Relaxed surfaces of Mg2CoGa (P63/mmc)

Miller indices refer to the conventional cell with roughly a = 4.1 Å, c = 8.4 Å. A slab's termination, or an adsorbate's site, needn't be the most stable one. Unless it was free, the lattice is the bulk crystal's, which may come from another functional.

A (0001) slab (8 Co, 8 Ga and 16 Mg atoms), relaxed in r2SCAN+rVV10:
32
Lattice="4.2334 0 0 0 7.1953 0 0 0 30.1904" pbc="T T F"
Mg 0 2.392 7.18
Mg 2.117 5.989 7.18
Co 2.117 1.174 8.624
Ga 2.117 3.578 8.568
Co 0 4.771 8.624
Ga 0 7.176 8.568
Mg 0 2.376 10.029
Mg 2.117 5.974 10.029
Mg 2.117 1.184 11.499
Mg 0 4.782 11.499
Co 0 2.384 12.916
Ga 2.117 3.58 12.922
Co 2.117 5.982 12.916
Ga 0 7.178 12.922
Mg 2.117 1.176 14.359
Mg 0 4.773 14.359
Mg 0 2.355 15.832
Mg 2.117 5.953 15.832
Co 2.117 1.147 17.274
Ga 2.117 3.548 17.268
Co 0 4.745 17.274
Ga 0 7.146 17.268
Mg 0 2.347 18.691
Mg 2.117 5.945 18.691
Mg 2.117 1.155 20.161
Mg 0 4.753 20.161
Co 0 2.357 21.566
Ga 2.117 3.551 21.622
Co 2.117 5.955 21.566
Ga 0 7.148 21.622
Mg 2.117 1.139 23.011
Mg 0 4.737 23.011
